Relaxed structures from a DFT study of C2H4 adsorbed on Si-terminated PtSi(011) (axes b < a < c)

They can include metastable forms and reference structures, such as a clean host or a free molecule. Learned potentials proposed many of the starting structures, and made any amorphous part.

A slab (C2H4Pt48Si48), relaxed in rev-vdW-DF2 with the first 48 atoms held:
102
Lattice="13.2958 0 0 -5.9615 11.8844 0 0 0 22.5" pbc="T T F"
Si 6.135 1.099 6
Si 12.101 1.52 6
Si 1.321 4.07 6
Si 7.286 4.491 6
Si -3.494 7.041 6
Si 2.472 7.462 6
Si 4.988 10.012 6
Si -2.342 10.433 6
Pt 3.877 0.831 6.859
Pt 8.06 2.352 6.859
Pt -0.938 3.802 6.859
Pt 3.245 5.323 6.859
Pt 7.544 6.773 6.859
Pt -1.569 8.294 6.859
Pt 2.729 9.744 6.859
Pt 6.912 11.265 6.859
Pt 10.164 0.376 7.21
Pt 1.167 1.826 7.21
Pt 5.35 3.347 7.21
Pt 9.648 4.797 7.21
Pt 0.535 6.318 7.21
Pt 4.834 7.768 7.21
Pt -4.279 9.289 7.21
Pt 0.019 10.739 7.21
Si 7.906 0.108 8.069
Si 10.422 2.658 8.069
Si 3.091 3.079 8.069
Si 5.607 5.629 8.069
Si -1.723 6.051 8.069
Si 0.793 8.601 8.069
Si 6.758 9.022 8.069
Si -4.021 11.572 8.069
Si 4.608 0.151 9.099
Si 7.124 2.701 9.099
Si -0.206 3.122 9.099
Si 2.31 5.672 9.099
Si 8.275 6.093 9.099
Si -2.505 8.643 9.099
Si 3.461 9.065 9.099
Si 5.977 11.615 9.099
Pt 0.567 0.984 9.958
Pt 4.866 2.433 9.958
Pt 9.049 3.955 9.958
Pt 0.051 5.405 9.958
Pt 4.234 6.926 9.958
Pt 8.533 8.376 9.958
Pt -0.58 9.897 9.958
Pt 3.719 11.347 9.958
Pt 6.942 0.509 10.227
Pt 11.171 1.957 10.295
Pt 2.137 3.445 10.265
Pt 6.359 4.936 10.264
Pt -2.67 6.419 10.277
Pt 1.536 7.891 10.261
Pt 5.812 9.382 10.259
Pt -3.271 10.874 10.261
Si 1.715 10.223 10.98
Si 2.833 1.298 11.114
Si 8.945 1.639 11.14
Si -1.972 4.27 11.131
Si 4.13 4.602 11.124
Si 6.524 7.236 11.111
Si 7.793 10.553 11.128
Si -0.689 7.573 11.165
Si -0.494 1.216 12.31
Si 5.521 1.656 12.27
Si 8.066 4.187 12.296
Si 0.688 4.615 12.306
Si 3.232 7.099 12.265
Si 9.23 7.59 12.302
Si -1.614 10.122 12.31
Si 4.381 10.545 12.29
Pt 0.391 11.33 12.854
Pt 1.515 2.423 13.031
Pt 5.731 3.941 13.048
Pt 5.212 8.344 13.015
Pt 2.434 9.275 12.992
Pt 10.038 5.422 13.063
Pt 0.88 6.902 13.126
Pt -3.919 9.891 13.069
Pt 3.559 0.428 13.191
Pt 10.467 0.897 13.191
Pt 7.841 1.895 13.224
Pt -1.28 3.366 13.218
Pt 3.013 4.851 13.208
Pt 7.255 6.354 13.19
Pt 6.675 10.808 13.211
Pt -1.745 7.892 13.304
Si 2.464 11.516 14.142
Si 1.276 0.183 14.161
Si 3.804 2.705 14.162
Si 9.746 3.145 14.187
Si -1.006 5.669 14.179
Si 4.97 6.096 14.156
Si 7.46 8.639 14.156
Si 0.296 9.192 14.156
C 0.705 9.956 15.89
C 2.039 10.775 15.883
H 2.881 10.131 16.18
H -0.138 10.607 16.165
H 0.763 9.153 16.643
H 1.979 11.596 16.617

A slab (C2H4Pt48Si48), relaxed in rev-vdW-DF2 with the first 48 atoms held:
102
Lattice="13.2958 0 0 -5.9615 11.8844 0 0 0 22.5" pbc="T T F"
Si 6.135 1.099 6
Si 12.101 1.52 6
Si 1.321 4.07 6
Si 7.286 4.491 6
Si -3.494 7.041 6
Si 2.472 7.462 6
Si 4.988 10.012 6
Si -2.342 10.433 6
Pt 3.877 0.831 6.859
Pt 8.06 2.352 6.859
Pt -0.938 3.802 6.859
Pt 3.245 5.323 6.859
Pt 7.544 6.773 6.859
Pt -1.569 8.294 6.859
Pt 2.729 9.744 6.859
Pt 6.912 11.265 6.859
Pt 10.164 0.376 7.21
Pt 1.167 1.826 7.21
Pt 5.35 3.347 7.21
Pt 9.648 4.797 7.21
Pt 0.535 6.318 7.21
Pt 4.834 7.768 7.21
Pt -4.279 9.289 7.21
Pt 0.019 10.739 7.21
Si 7.906 0.108 8.069
Si 10.422 2.658 8.069
Si 3.091 3.079 8.069
Si 5.607 5.629 8.069
Si -1.723 6.051 8.069
Si 0.793 8.601 8.069
Si 6.758 9.022 8.069
Si -4.021 11.572 8.069
Si 4.608 0.151 9.099
Si 7.124 2.701 9.099
Si -0.206 3.122 9.099
Si 2.31 5.672 9.099
Si 8.275 6.093 9.099
Si -2.505 8.643 9.099
Si 3.461 9.065 9.099
Si 5.977 11.615 9.099
Pt 0.567 0.984 9.958
Pt 4.866 2.433 9.958
Pt 9.049 3.955 9.958
Pt 0.051 5.405 9.958
Pt 4.234 6.926 9.958
Pt 8.533 8.376 9.958
Pt -0.58 9.897 9.958
Pt 3.719 11.347 9.958
Pt 6.953 0.474 10.244
Pt 11.178 1.971 10.264
Pt 2.139 3.439 10.267
Pt 6.362 4.94 10.269
Pt -2.676 6.415 10.264
Pt 1.545 7.912 10.263
Pt 5.803 9.381 10.253
Pt -3.27 10.88 10.262
Si 2.853 1.29 11.145
Si 8.94 1.642 11.117
Si -1.973 4.273 11.119
Si 4.122 4.621 11.113
Si 6.51 7.243 11.126
Si -0.687 7.585 11.119
Si 1.706 10.213 11.111
Si 7.786 10.557 11.118
Si -0.432 1.239 12.281
Si 5.509 1.639 12.294
Si 8.036 4.195 12.287
Si 0.725 4.619 12.279
Si 3.245 7.185 12.278
Si 9.192 7.575 12.29
Si -1.598 10.136 12.301
Si 4.386 10.569 12.293
Pt 10.533 0.999 13.037
Pt 10.024 5.393 13.043
Pt 0.917 6.924 13.039
Pt 5.22 8.386 13.043
Pt -3.929 9.887 13.024
Pt 0.413 11.334 12.974
Pt 1.55 2.448 13.074
Pt 5.695 3.945 13.051
Pt 7.825 1.906 13.199
Pt -1.228 3.411 13.198
Pt 3.024 4.921 13.21
Pt 7.232 6.357 13.206
Pt -1.801 7.835 13.194
Pt 2.438 9.341 13.199
Pt 6.682 10.831 13.202
Pt 3.581 0.415 13.305
Si 3.786 2.788 14.133
Si 0.152 9.076 14.135
Si 1.251 0.215 14.154
Si 9.777 3.145 14.156
Si -0.992 5.698 14.168
Si 4.955 6.139 14.173
Si 7.48 8.661 14.151
Si 2.666 11.639 14.154
H 5.182 0.21 15.501
C 4.148 0.568 15.488
C 4.025 2.04 15.861
H -2.46 11.775 16.055
H 3.117 2.256 16.445
H 4.898 2.443 16.395
